Relaxed point defects in In4AsP3 (P-43m)

Each is one defect in a periodic cell, named by the atoms that it adds and removes. Nearby atoms may have rearranged, and its site needn't be the most stable one. Unless it was free, the lattice is the bulk crystal's, which may come from another functional.

One interstitial In atom (As6In25P18, charge +1), relaxed in r2SCAN+rVV10:
49
Lattice="-5.934 -5.934 5.934 -5.934 5.934 5.934 -5.934 0 -11.8681" pbc="T T T"
P -8.894 -0.005 -8.888
In -10.362 -1.508 -7.434
In -7.478 1.505 -7.401
P -8.9 -2.982 -5.935
As -11.867 0.003 -5.926
As -5.934 0.002 -5.941
P -8.9 3.029 -5.936
In -10.318 1.505 -4.47
In -7.44 -1.508 -4.432
In -10.563 -4.222 -4.234
P -11.732 3.14 -3.126
P -5.922 -2.944 -2.975
P -8.904 0.001 -2.979
P -2.92 -0.038 -2.957
P -14.867 0.048 -2.932
P -11.998 -2.797 -2.812
P -5.796 2.795 -2.826
In -13.166 1.716 -1.701
In -7.406 -4.399 -1.517
In -4.411 -1.524 -1.52
In -7.456 1.437 -1.457
In -10.31 4.504 -1.521
In -10.323 -1.453 -1.443
P -8.896 -2.987 0.004
As -5.933 -0.072 0.001
In -14.837 0.015 -0.005
As -11.872 0.04 0.02
P -8.924 2.959 -0.042
In -1.543 -1.452 1.439
In -7.468 4.41 1.449
In -10.299 -4.498 1.5
In -7.459 -1.523 1.52
In -4.407 1.433 1.458
In -10.355 1.539 1.526
In -13.158 -1.675 1.702
P -6.071 2.791 2.82
P -14.801 0.047 2.932
P -5.943 -2.942 2.971
P -8.948 -0.036 2.957
In -4.646 4.258 4.225
In -7.445 -4.391 4.405
In -7.5 1.437 4.435
In -10.333 -1.525 4.484
As -5.929 -5.893 5.908
As -11.868 -0.003 5.933
P -8.905 2.949 5.928
P -8.878 -2.975 5.975
In -10.393 1.536 7.448
In -7.49 -1.431 7.456

One interstitial In atom (As6In25P18, charge +3), relaxed in r2SCAN+rVV10:
49
Lattice="-5.934 -5.934 5.934 -5.934 5.934 5.934 -5.934 0 -11.8681" pbc="T T T"
In -7.502 1.517 -7.448
As -5.908 0.082 -5.976
P -8.955 2.959 -5.951
P -8.918 -2.947 -5.9
As -11.88 -0.01 -5.905
In -10.605 -4.412 -4.418
In -7.448 -1.281 -4.421
In -10.395 1.518 -4.44
P -5.961 -2.946 -2.958
P -2.973 0.008 -2.971
P -11.865 3.018 -3.01
P -11.96 -2.91 -2.932
P -8.94 0.085 -2.92
P -5.918 2.96 -2.918
In -13.382 1.515 -1.681
In -10.275 -1.595 -1.6
In -7.415 1.515 -1.467
In -4.344 -1.437 -1.419
In -10.429 4.355 -1.43
In -7.457 -4.408 -1.278
As -11.83 -0.017 -0.027
As -5.943 -0.007 0.019
As -0.062 -0.02 -0.041
P -8.848 3.014 0.001
P -8.941 -2.908 0.083
In -13.381 -1.678 1.51
In -1.552 -1.485 1.495
In -13.356 1.482 1.489
In -10.174 1.512 1.522
In -4.446 1.521 1.514
In -10.37 -4.418 1.553
In -7.421 -1.479 1.553
In -7.418 4.445 1.561
P -5.956 -2.986 2.979
P -14.869 0.037 2.983
P -8.865 -0.003 3.026
P -2.982 0.004 2.961
P -5.936 2.965 2.981
In -7.485 -4.4 4.437
In -10.354 -1.494 4.444
In -4.516 -1.436 4.353
In -4.451 4.438 4.42
In -7.411 1.525 4.453
P -8.931 -2.966 5.943
P -8.901 2.944 5.947
As -11.842 -0.023 5.978
In -7.502 -1.487 7.417
In -10.379 1.533 7.451
P -8.95 -0.007 8.884

One interstitial In atom (As6In25P18, charge -1), loosely relaxed in r2SCAN+rVV10:
49
Lattice="-5.934 -5.934 5.934 -5.934 5.934 5.934 -5.934 0 -11.8681" pbc="T T T"
In -7.463 1.486 -7.491
P -8.77 -2.877 -6.078
As -5.886 0.03 -5.989
P -8.918 2.944 -6.011
As -11.872 -0.011 -5.921
In -10.301 1.503 -4.478
In -7.371 -1.453 -4.429
In -9.597 -3.465 -3.494
P -11.797 3.011 -3.079
P -8.894 0.031 -2.965
P -2.933 -0.044 -2.977
P -12.016 -2.858 -2.916
P -5.832 2.846 -2.939
In -13.261 1.539 -1.681
In -7.425 -4.351 -1.522
In -4.387 -1.515 -1.498
In -7.443 1.498 -1.499
In -10.345 4.404 -1.527
In -10.406 -1.424 -1.427
As -5.948 -0.045 -0.013
As -0.06 0.046 0.027
P -8.901 2.946 -0.001
P -8.893 -2.938 0.052
As -11.887 0.057 0.065
In -15.195 0.349 0.357
In -10.279 -4.482 1.491
In -13.261 -1.714 1.519
In -7.436 -1.518 1.549
In -10.316 1.51 1.541
In -4.414 1.453 1.46
In -7.438 4.392 1.479
P -2.979 -0.03 2.935
P -5.983 2.857 2.889
P -5.933 -2.976 2.976
P -14.693 -0.162 3.028
P -8.912 -0.037 2.995
P -11.795 2.996 2.962
In -4.6 4.382 4.35
In -7.446 -4.441 4.405
In -10.387 -1.524 4.448
In -4.443 -1.498 4.416
In -7.457 1.466 4.436
P -8.924 -2.993 5.903
As -11.892 0.004 5.927
P -8.911 2.925 5.938
In -7.513 -1.495 7.407
In -10.386 1.491 7.439
In -7.461 4.43 7.386
P -8.944 -0.009 8.866

One interstitial In atom (As6In25P18, charge -3), loosely relaxed in r2SCAN+rVV10:
49
Lattice="-5.934 -5.934 5.934 -5.934 5.934 5.934 -5.934 0 -11.8681" pbc="T T T"
P -8.757 -0.203 -8.953
In -7.53 1.541 -7.509
P -9.854 2.577 -7.356
In -10.28 -1.477 -7.339
P -8.792 -2.976 -5.872
As -6.041 0.141 -5.823
As -11.593 0.152 -5.764
In -9.743 1.964 -4.535
In -13.228 4.347 -4.505
In -13.205 -1.377 -4.383
In -10.299 -4.325 -4.277
In -7.448 -1.488 -4.298
P -11.698 2.987 -3.037
P -8.914 -0.008 -2.862
P -2.965 0.08 -2.875
P -14.646 0.167 -2.914
P -11.829 -2.892 -2.837
P -5.963 2.967 -2.782
In -4.43 -1.491 -1.458
In -10.525 4.589 -1.491
In -7.346 -4.329 -1.4
In -7.425 1.416 -1.361
In -13.092 1.596 -1.447
In -10.343 -1.445 -1.336
In -15.047 -1.05 -0.585
P -9.058 3.02 -0.114
P -8.849 -2.935 0.126
As -17.6 0.027 0.056
As -5.783 0.028 0.143
As -11.857 -0.047 0.261
In -7.683 4.565 1.34
In -10.38 -4.334 1.629
In -7.377 -1.446 1.597
In -10.208 1.479 1.575
In -13.643 -1.684 1.743
In -4.269 1.656 1.881
P -6.698 2.36 2.223
P -11.784 2.971 2.981
P -5.882 -2.933 3.067
P -8.894 -0.09 3.133
P -14.814 0.127 3.18
In -5.394 4.646 3.303
In -7.281 1.42 4.485
In -7.363 -4.403 4.554
In -10.355 -1.562 4.585
P -8.798 2.966 5.86
As -11.781 0.089 6.046
P -8.805 -2.92 6.107
In -10.226 1.65 7.524

One interstitial In atom (As6In25P18, charge -2, atomic moments summing to 0.5 μB), loosely relaxed in r2SCAN+rVV10:
49
Lattice="-5.934 -5.934 5.934 -5.934 5.934 5.934 -5.934 0 -11.8681" pbc="T T T"
P -8.756 -0.189 -8.965
In -7.472 1.545 -7.555
In -10.303 -1.451 -7.346
P -9.754 2.568 -7.211
P -8.786 -2.965 -5.919
As -6.038 0.146 -5.828
As -11.625 0.164 -5.765
In -9.737 2.039 -4.546
In -13.255 4.336 -4.536
In -10.268 -4.362 -4.36
In -13.211 -1.4 -4.405
In -7.461 -1.481 -4.321
P -11.695 3.01 -3.063
P -11.787 -2.912 -2.907
P -8.919 0.042 -2.92
P -14.676 0.146 -2.938
P -2.961 0.065 -2.907
P -5.879 2.941 -2.72
In -4.43 -1.473 -1.484
In -13.097 1.592 -1.481
In -10.524 4.607 -1.496
In -7.359 -4.326 -1.374
In -10.348 -1.43 -1.395
In -7.44 1.429 -1.377
In -14.913 -1.022 -0.475
P -9.09 2.987 -0.117
As -17.638 -0.016 -0.02
P -8.87 -2.907 0.104
As -5.847 -0.001 0.123
As -11.914 -0.107 0.235
In -7.715 4.502 1.324
In -10.369 -4.335 1.607
In -7.41 -1.466 1.612
In -10.313 1.48 1.561
In -4.304 1.522 1.742
In -13.604 -1.755 1.9
P -6.481 2.615 2.499
P -11.82 2.988 2.995
P -5.906 -2.92 3.075
P -8.935 -0.065 3.091
P -14.806 0.137 3.175
In -7.396 -4.4 4.538
In -7.373 1.369 4.513
In -10.34 -1.522 4.624
P -8.856 2.961 5.859
P -8.821 -2.938 6.103
As -11.823 0.065 6.087
In -10.268 1.658 7.532
In -11.117 -1.291 9.357

One interstitial As atom (As7In24P18, charge +1), relaxed in r2SCAN+rVV10:
49
Lattice="-5.934 -5.934 5.934 -5.934 5.934 5.934 -5.934 0 -11.8681" pbc="T T T"
In -7.315 1.446 -7.69
In -10.337 -1.502 -7.455
P -8.982 2.862 -6.408
P -8.827 -2.966 -6.011
As -6.022 0.073 -5.896
In -10.212 -4.53 -4.545
In -10.273 1.6 -4.54
In -7.5 -1.482 -4.427
In -13.295 -1.449 -4.45
P -11.753 -2.996 -3.135
P -11.78 3.099 -3.123
P -8.931 0.058 -2.998
P -3.007 0.052 -2.985
P -6.01 -2.93 -2.945
P -5.841 2.867 -2.692
In -13.287 1.639 -1.7
In -10.34 -1.555 -1.611
In -4.445 -1.48 -1.558
In -7.527 1.442 -1.385
In -10.47 4.464 -1.422
In -7.413 -4.186 -1.235
As -11.936 -0.044 -0.176
As -5.946 -0.048 0.019
P -9.086 2.888 0.022
P -8.965 -2.783 0.143
As -14.234 -0.969 0.168
In -7.606 4.418 1.449
In -10.401 -4.372 1.499
In -4.418 1.483 1.46
In -7.445 -1.413 1.636
In -10.518 1.43 1.596
In -13.278 -1.317 2.458
P -6.084 2.897 2.778
P -2.962 -0.044 2.885
P -5.929 -2.942 2.972
P -8.976 0.02 3.047
P -14.928 0.288 3.385
In -4.606 4.421 4.086
In -7.431 -4.404 4.403
In -7.465 1.535 4.419
In -10.295 -1.493 4.603
As -5.886 0.061 5.884
P -8.937 2.987 5.874
P -8.822 -2.977 5.995
As -11.92 0.006 5.997
In -7.457 4.458 7.308
In -10.366 1.55 7.419
P -8.871 0.044 8.816
As -11.831 -0.025 11.757

One interstitial As atom (As7In24P18, charge +3), relaxed in r2SCAN+rVV10:
49
Lattice="-5.934 -5.934 5.934 -5.934 5.934 5.934 -5.934 0 -11.8681" pbc="T T T"
In -7.396 1.478 -7.496
P -8.874 -2.885 -5.965
As -5.955 0.06 -5.884
P -8.931 3.013 -5.884
In -10.37 -4.233 -4.442
In -7.411 -1.503 -4.405
In -10.343 1.308 -4.419
As -10.382 4.469 -4.441
P -2.959 -0.01 -2.963
P -11.815 3.005 -3.004
P -11.891 -2.892 -2.934
P -8.846 -0.025 -2.924
In -7.39 -4.347 -1.46
In -10.327 -1.498 -1.488
In -4.449 -1.486 -1.514
In -13.448 1.474 -1.473
In -7.424 1.527 -1.494
In -10.353 4.432 -1.306
P -8.908 -2.962 0.013
As -5.943 -0.004 -0.008
As -11.803 0.073 -0.04
P -8.859 2.95 0.046
In -10.325 -4.408 1.537
In -13.158 -1.49 1.503
In -7.432 -1.497 1.504
In -1.687 -1.489 1.494
In -10.319 1.513 1.547
In -4.453 1.513 1.466
In -7.425 4.456 1.51
P -5.913 -2.963 2.949
P -14.873 -0.028 2.923
P -5.945 2.956 2.93
P -11.817 -2.979 3.012
P -8.877 -0.005 2.971
P -3.018 0.051 2.984
P -11.855 2.964 2.951
In -7.531 -4.32 4.329
In -10.328 -1.48 4.434
In -4.455 -1.49 4.411
In -7.445 1.532 4.404
As -5.932 -5.913 5.929
P -8.902 -2.962 5.948
As -11.882 -0.007 5.906
As -5.971 -0.006 5.895
P -8.933 2.957 5.889
In -7.445 -1.497 7.416
In -10.396 1.523 7.389
P -8.89 0.042 8.832
In -10.359 -1.488 10.185

One interstitial As atom (As7In24P18, charge -1), loosely relaxed in r2SCAN+rVV10:
49
Lattice="-5.934 -5.934 5.934 -5.934 5.934 5.934 -5.934 0 -11.8681" pbc="T T T"
In -7.432 1.535 -7.51
P -8.957 -2.793 -6.01
As -5.871 0.035 -6.048
P -8.987 2.889 -6.034
As -11.874 -5.886 -5.911
In -10.554 -4.161 -4.459
In -7.398 -1.437 -4.493
In -10.4 1.479 -4.441
P -5.732 -2.689 -2.994
P -8.882 0.028 -3
P -2.751 0.039 -2.988
P -5.741 2.747 -3.011
P -11.971 2.859 -2.984
P -11.987 -2.769 -2.948
In -7.341 -3.938 -1.463
In -10.396 -1.373 -1.494
In -4.27 -1.313 -1.504
In -7.436 1.538 -1.52
In -10.455 4.227 -1.517
In -13.48 1.508 -1.425
As -5.926 0.036 0.002
P -8.935 -2.797 0.073
As -11.98 -0.038 0.08
P -8.959 2.825 0.075
In -10.186 -4.551 1.439
In -13.309 -1.906 1.45
In -7.433 4.393 1.391
In -4.424 1.561 1.471
In -7.449 -1.394 1.571
In -10.441 1.457 1.596
As -14.256 0.987 2.334
P -5.909 -2.873 2.945
P -2.933 0.067 2.875
P -5.928 3.005 2.93
P -8.92 0.046 3.043
P -14.221 -0.964 3.565
In -4.413 -1.363 4.336
In -7.375 -4.307 4.439
In -10.434 -1.494 4.376
In -7.461 1.607 4.419
As -11.962 0.087 5.812
P -8.936 -2.9 5.906
As -5.983 0.036 5.883
P -8.921 3.022 5.939
In -7.547 -1.39 7.411
In -10.443 1.528 7.38
In -7.434 4.42 7.436
P -8.987 0.083 8.891
In -10.393 -1.45 10.337

One interstitial As atom (As7In24P18, charge -3), loosely relaxed in r2SCAN+rVV10:
49
Lattice="-5.934 -5.934 5.934 -5.934 5.934 5.934 -5.934 0 -11.8681" pbc="T T T"
In -7.383 1.408 -7.449
P -9.013 -2.682 -6.372
P -8.871 2.904 -6.002
As -5.995 -0.172 -5.846
In -10.236 -4.223 -4.595
In -10.333 1.422 -4.522
In -4.489 1.483 -4.483
In -13.138 4.44 -4.333
In -7.214 -1.547 -3.962
P -11.89 -3.013 -3.044
P -2.812 0.162 -3.044
P -11.9 2.715 -2.96
P -6.011 2.926 -3.007
P -8.938 0 -2.908
P -5.543 -2.831 -2.392
In -13.614 1.462 -1.551
In -10.492 -1.512 -1.531
In -7.489 1.517 -1.462
In -3.991 -1.29 -1.383
In -10.496 4.002 -1.286
P -9.001 -3.006 -0.092
As -17.676 0.03 -0.036
As -11.986 -0.028 0.008
As -5.868 0.024 -0.037
P -8.932 2.774 0.237
In -7.529 -1.503 1.32
In -4.429 1.614 1.414
In -7.437 4.422 1.475
In -13.559 -1.482 1.597
In -10.614 1.533 1.747
As -13.666 1.91 1.843
P -5.999 -2.95 2.712
P -2.892 0.122 2.765
P -8.933 -0.053 2.911
P -5.964 2.944 2.952
P -15.281 -0.424 3.115
In -4.476 -1.424 3.982
In -10.38 -1.569 4.328
In -13.678 1.285 4.325
In -7.279 -4.359 4.379
In -7.478 1.457 4.399
In -4.412 4.366 4.374
P -8.866 -2.96 5.814
As -11.922 -0.054 5.799
As -5.893 -0.075 5.784
P -8.683 3.004 6.039
In -10.383 1.512 7.255
In -7.418 -1.528 7.356
P -8.989 -0.08 8.744

One interstitial As atom (As7In24P18, charge +2, atomic moments summing to 0.5 μB), loosely relaxed in r2SCAN+rVV10:
49
Lattice="-5.934 -5.934 5.934 -5.934 5.934 5.934 -5.934 0 -11.8681" pbc="T T T"
In -7.436 1.455 -7.462
P -8.851 -2.908 -5.982
As -5.926 0.024 -5.916
P -8.889 2.971 -5.933
As -10.319 4.799 -4.473
In -10.363 -4.162 -4.439
In -7.418 -1.485 -4.42
In -10.355 1.436 -4.424
P -8.889 -0.017 -2.959
P -2.945 -0.009 -2.964
P -11.866 2.968 -2.967
P -11.913 -2.917 -2.915
P -5.897 2.922 -2.916
In -10.355 -1.481 -1.49
In -4.421 -1.498 -1.507
In -13.401 1.47 -1.522
In -7.443 1.482 -1.498
In -7.365 -4.289 -1.434
In -10.366 4.38 -1.365
P -8.924 -2.946 0.021
As -11.842 0.044 -0.009
As -5.931 -0.016 -0.01
P -8.863 2.93 0.038
In -10.34 -4.43 1.526
In -13.196 -1.541 1.5
In -7.436 -1.491 1.504
In -1.617 -1.532 1.502
In -10.335 1.498 1.536
In -4.443 1.495 1.484
In -7.428 4.43 1.507
P -5.907 -2.952 2.939
P -5.956 2.932 2.936
P -11.842 2.987 2.943
P -14.807 -0.002 2.994
P -8.896 -0.018 2.975
P -2.99 0.011 2.956
In -7.549 -4.273 4.314
In -10.359 -1.494 4.431
In -4.439 -1.486 4.414
In -7.444 1.49 4.415
As -5.982 -5.887 5.88
As -11.892 -0.003 5.912
As -5.941 -0.007 5.922
P -8.917 2.939 5.896
P -8.919 -2.948 5.956
In -7.445 -1.488 7.431
In -10.376 1.505 7.405
P -8.917 0.009 8.865
In -10.359 -1.535 10.23

One interstitial As atom (As7In24P18, charge -2, atomic moments summing to 0.5 μB), loosely relaxed in r2SCAN+rVV10:
49
Lattice="-5.934 -5.934 5.934 -5.934 5.934 5.934 -5.934 0 -11.8681" pbc="T T T"
In -7.468 1.553 -7.494
In -10.36 -1.492 -7.436
P -8.977 -3.147 -6.041
As -5.927 0.116 -6.001
P -8.961 2.96 -5.988
In -10.414 -4.593 -4.526
In -10.45 1.535 -4.49
As -7.274 -3.333 -4.362
In -6.841 -0.924 -3.768
P -11.84 -3.037 -3.067
P -2.945 0.08 -3.043
P -5.945 2.896 -2.994
P -8.997 0.159 -2.939
P -11.961 2.877 -2.933
In -7.529 -4.401 -1.782
In -4.56 -1.351 -1.695
In -10.333 -1.559 -1.621
In -13.503 1.319 -1.61
In -10.484 4.346 -1.472
In -7.542 1.603 -1.428
P -8.795 -2.935 -0.13
As -11.924 -0.172 -0.119
As -5.98 0.039 0.006
P -9.003 2.998 0.081
In -10.279 -4.336 1.369
In -10.519 1.456 1.397
In -13.408 -1.586 1.502
In -7.346 -1.599 1.51
In -4.451 1.499 1.498
In -7.44 4.38 1.56
P -8.915 -0.145 2.831
P -14.967 -0.177 2.942
P -5.848 -3.048 2.96
P -2.976 0.002 2.956
P -6.015 2.853 2.994
P -11.025 2.192 3.749
In -7.443 -4.431 4.403
In -10.41 -1.509 4.386
In -7.671 1.459 4.389
In -4.517 4.374 4.37
P -8.939 -2.999 5.886
As -12.02 -0.079 5.871
As -6.019 0.001 5.874
P -8.984 3.048 5.919
As -6.051 5.814 5.898
In -10.41 1.429 7.285
In -7.434 -1.588 7.373
In -7.504 4.329 7.485
P -8.998 -0.14 8.759

One interstitial P atom (As6In24P19, charge +1), loosely relaxed in r2SCAN+rVV10:
49
Lattice="-5.934 -5.934 5.934 -5.934 5.934 5.934 -5.934 0 -11.8681" pbc="T T T"
In -7.31 1.468 -7.685
In -10.342 -1.498 -7.448
P -8.885 2.955 -6.339
P -8.827 -2.968 -6.012
As -11.801 0.086 -5.974
As -6.031 0.075 -5.893
In -10.197 -4.563 -4.569
In -13.29 -1.441 -4.459
In -10.248 1.632 -4.528
In -7.508 -1.481 -4.422
P -11.745 -3.011 -3.165
P -11.784 3.101 -3.111
P -3.013 0.048 -2.978
P -8.934 0.06 -2.989
P -6.018 -2.942 -2.949
P -5.871 2.891 -2.733
In -13.297 1.634 -1.703
In -10.342 -1.577 -1.628
In -4.455 -1.49 -1.553
In -7.519 1.453 -1.39
In -10.48 4.455 -1.402
In -7.42 -4.21 -1.248
As -11.97 -0.086 -0.193
As -5.944 -0.039 0.02
P -9.086 2.877 0.033
P -8.965 -2.796 0.134
P -14.161 -0.963 0.117
In -1.533 -1.47 1.389
In -10.401 -4.377 1.5
In -4.417 1.494 1.464
In -7.605 4.41 1.47
In -7.451 -1.413 1.627
In -10.532 1.408 1.589
In -13.319 -1.306 2.387
P -6.066 2.904 2.805
P -2.966 -0.026 2.901
P -5.931 -2.938 2.973
P -8.979 0.018 3.048
P -14.949 0.266 3.374
In -4.576 4.417 4.129
In -7.433 -4.405 4.404
In -7.466 1.538 4.425
In -10.316 -1.496 4.588
P -8.944 2.984 5.886
P -8.828 -2.968 5.986
As -11.928 -0.002 6.002
In -10.373 1.539 7.43
P -8.869 0.035 8.823
As -11.843 -0.033 11.757

One interstitial P atom (As6In24P19, charge +3), relaxed in r2SCAN+rVV10:
49
Lattice="-5.934 -5.934 5.934 -5.934 5.934 5.934 -5.934 0 -11.8681" pbc="T T T"
In -7.414 1.243 -7.485
P -8.769 3.032 -6.085
P -8.899 -2.941 -5.926
As -5.855 -0.057 -5.924
In -10.287 -4.477 -4.452
In -7.373 -1.546 -4.446
In -10.37 1.437 -4.411
P -2.956 -0.053 -3.006
P -8.801 0.011 -3.028
P -5.887 2.92 -2.963
P -11.812 3.004 -3.032
P -11.948 -2.905 -2.896
P -14.703 -0.138 -2.902
P -13.357 -1.553 -1.527
In -4.396 -1.555 -1.537
In -10.15 -1.506 -1.521
In -7.372 1.47 -1.504
In -13.332 1.644 -1.528
In -10.314 4.386 -1.509
As -11.882 -0.061 -0.074
P -8.834 -3.013 0.006
As -5.876 -0.044 -0.029
P -8.874 2.902 -0.046
In -10.32 -4.438 1.497
In -7.366 -1.537 1.474
In -10.274 1.519 1.54
In -4.396 1.49 1.461
In -7.45 4.399 1.459
In -13.334 -1.514 1.649
P -5.895 -3.027 2.943
P -8.871 -0.063 2.913
P -2.983 -0.076 2.888
P -11.846 2.915 2.947
P -5.948 2.917 2.884
P -14.819 0.007 3.008
In -7.444 -4.464 4.346
In -7.449 1.485 4.341
In -4.412 -1.558 4.372
In -10.331 -1.523 4.39
In -13.303 1.483 4.449
In -4.621 4.412 4.399
As -5.87 0.025 5.825
P -8.893 -3.023 5.854
As -11.819 -0.061 5.926
P -8.859 2.904 5.895
As -5.965 -5.892 5.952
In -7.396 -1.534 7.2
In -10.354 1.493 7.383
In -7.442 4.386 7.379

One interstitial P atom (As6In24P19, charge -1), loosely relaxed in r2SCAN+rVV10:
49
Lattice="-5.934 -5.934 5.934 -5.934 5.934 5.934 -5.934 0 -11.8681" pbc="T T T"
In -7.422 1.53 -7.519
P -8.942 -2.789 -6.014
As -5.867 0.041 -6.04
P -8.982 2.878 -6.043
As -11.84 -5.88 -5.887
In -7.397 -1.43 -4.492
In -10.475 -4.168 -4.441
In -10.398 1.477 -4.444
In -13.358 4.419 -4.434
P -11.964 -2.786 -2.957
P -5.736 -2.686 -3
P -8.892 0.023 -2.994
P -2.75 0.04 -2.979
P -5.759 2.754 -3.006
P -11.967 2.855 -2.982
In -7.37 -3.929 -1.505
In -10.414 -1.371 -1.479
In -4.273 -1.319 -1.499
In -7.439 1.527 -1.516
In -10.457 4.231 -1.512
In -13.484 1.504 -1.431
As -5.924 0.032 0.008
P -8.938 -2.799 0.071
As -11.999 -0.032 0.093
P -8.958 2.832 0.068
In -13.32 -1.9 1.447
In -7.434 4.404 1.385
In -10.187 -4.541 1.454
In -4.422 1.564 1.472
In -7.447 -1.404 1.572
In -10.447 1.463 1.591
P -14.28 0.971 2.402
P -5.904 -2.883 2.948
P -2.931 0.062 2.871
P -5.934 3.008 2.925
P -8.924 0.043 3.034
P -14.261 -0.896 3.513
In -4.41 -1.367 4.335
In -10.441 -1.489 4.377
In -7.463 1.6 4.414
In -7.361 -4.317 4.456
As -11.979 0.102 5.793
P -8.935 -2.901 5.902
As -5.983 0.033 5.879
P -8.915 3.019 5.939
In -7.535 -1.403 7.411
In -10.444 1.521 7.372
P -8.987 0.072 8.886
In -10.394 -1.457 10.338

One interstitial P atom (As6In24P19, charge -3), loosely relaxed in r2SCAN+rVV10:
49
Lattice="-5.934 -5.934 5.934 -5.934 5.934 5.934 -5.934 0 -11.8681" pbc="T T T"
In -10.326 4.375 -7.466
In -7.362 1.465 -7.412
P -9.161 -2.729 -6.29
As -5.99 -0.148 -5.852
P -8.866 2.933 -5.942
In -13.314 -1.51 -4.486
In -10.35 1.462 -4.462
In -4.44 1.454 -4.458
In -10.196 -4.395 -4.364
In -7.497 -1.647 -4.303
In -13.171 4.455 -4.347
P -11.855 -2.985 -2.995
P -2.78 0.145 -2.994
P -5.954 2.933 -3.009
P -8.93 -0.02 -2.938
P -11.941 2.759 -2.927
P -5.594 -2.703 -2.613
In -7.534 -4.432 -1.643
In -10.463 -1.472 -1.484
In -7.435 1.483 -1.51
In -4.027 -1.343 -1.381
In -13.603 1.513 -1.439
In -10.499 4.014 -1.277
P -8.97 -2.994 -0.072
As -17.652 0.034 0.006
As -5.849 0.018 -0.023
As -11.966 0.006 0.058
P -8.88 2.762 0.189
In -7.513 -1.489 1.352
In -4.417 1.624 1.422
In -7.432 4.447 1.445
In -13.536 -1.446 1.648
In -10.542 1.552 1.733
P -13.683 1.841 1.844
P -5.96 -2.922 2.743
P -2.867 0.162 2.793
P -8.903 -0.03 2.94
P -5.943 2.979 2.945
P -15.152 -0.394 3.269
In -4.45 -1.358 4.011
In -7.237 -4.341 4.408
In -10.35 -1.551 4.354
In -7.446 1.492 4.405
P -8.834 -2.941 5.842
As -11.881 -0.007 5.807
As -5.88 -0.029 5.814
P -8.707 2.988 6.046
In -10.347 1.485 7.329
P -8.928 -0.063 8.817

One interstitial P atom (As6In24P19, charge +2, atomic moments summing to 0.5 μB), relaxed in r2SCAN+rVV10:
49
Lattice="-5.934 -5.934 5.934 -5.934 5.934 5.934 -5.934 0 -11.8681" pbc="T T T"
P -8.923 0.043 -8.861
In -7.331 1.546 -7.556
In -10.397 -1.439 -7.398
P -8.763 3.145 -6.094
P -8.86 -2.893 -5.975
As -11.884 0.086 -5.902
As -5.963 0.064 -5.91
In -10.172 -4.567 -4.575
In -10.322 1.619 -4.478
In -13.262 -1.547 -4.386
In -7.46 -1.447 -4.41
P -11.702 -3.059 -3.096
P -11.751 3.195 -3.11
P -8.93 0.074 -2.992
P -5.996 -2.936 -2.949
P -2.982 -0.021 -2.916
P -14.732 -0.102 -2.799
P -5.831 2.847 -2.789
In -10.347 -1.542 -1.588
In -13.201 1.858 -1.623
In -4.461 -1.533 -1.481
In -10.35 4.535 -1.459
In -7.422 -4.364 -1.406
In -7.487 1.467 -1.429
P -14.325 -0.612 -0.623
As -11.956 -0.058 -0.094
P -8.935 -2.925 0.039
As -5.955 -0.036 0.027
As -0.078 0.035 -0.031
P -9.007 2.937 -0.007
In -10.329 -4.449 1.534
In -7.476 -1.484 1.548
In -1.608 -1.428 1.472
In -4.416 1.474 1.476
In -7.554 4.411 1.489
In -10.456 1.535 1.553
In -13.203 -1.576 1.835
P -6.122 2.797 2.838
P -5.975 -2.905 3.043
P -14.748 0.024 3.043
P -9.011 -0.015 2.968
In -4.859 4.31 4.292
In -7.513 -4.363 4.435
In -10.369 -1.475 4.538
In -7.571 1.465 4.459
P -8.895 -2.92 6.009
As -11.891 0.008 6.038
P -8.964 2.932 6.005
In -10.423 1.529 7.582

One interstitial P atom (As6In24P19, charge -2, atomic moments summing to 0.5 μB), loosely relaxed in r2SCAN+rVV10:
49
Lattice="-5.934 -5.934 5.934 -5.934 5.934 5.934 -5.934 0 -11.8681" pbc="T T T"
In -7.368 1.471 -7.42
P -9.106 -2.793 -6.227
P -8.877 2.919 -5.956
As -6.001 -0.121 -5.843
In -10.347 -4.402 -4.372
In -10.354 1.476 -4.447
In -4.437 1.462 -4.45
In -13.22 4.43 -4.386
In -7.529 -1.654 -4.308
P -11.87 -2.942 -2.955
P -2.79 0.13 -3.01
P -5.933 2.929 -2.99
P -8.924 -0.007 -2.938
P -11.907 2.821 -2.926
P -5.668 -2.777 -2.719
In -7.533 -4.429 -1.576
In -16.239 -1.544 -1.543
In -10.428 -1.451 -1.462
In -4.105 -1.363 -1.465
In -13.54 1.502 -1.479
In -7.425 1.484 -1.505
In -10.479 4.108 -1.27
P -8.958 -2.978 -0.036
As -17.698 0.005 -0.026
As -5.852 0.003 -0.032
As -11.967 0.003 0.068
P -8.87 2.797 0.154
In -7.46 -1.504 1.398
In -4.414 1.607 1.414
In -7.411 4.436 1.459
In -13.498 -1.524 1.611
In -10.475 1.509 1.674
P -13.853 1.753 1.896
P -5.901 -2.903 2.823
P -2.851 0.16 2.785
P -8.874 -0.032 2.946
P -5.921 2.976 2.944
P -15.095 -0.371 3.183
In -4.381 -1.319 4.101
In -7.27 -4.341 4.401
In -10.341 -1.53 4.362
In -7.431 1.501 4.404
As -11.872 -0.004 5.832
As -5.883 -0.015 5.841
P -8.839 -2.937 5.85
P -8.762 2.992 5.988
In -10.351 1.508 7.345
In -7.39 -1.506 7.385
P -8.917 -0.039 8.811
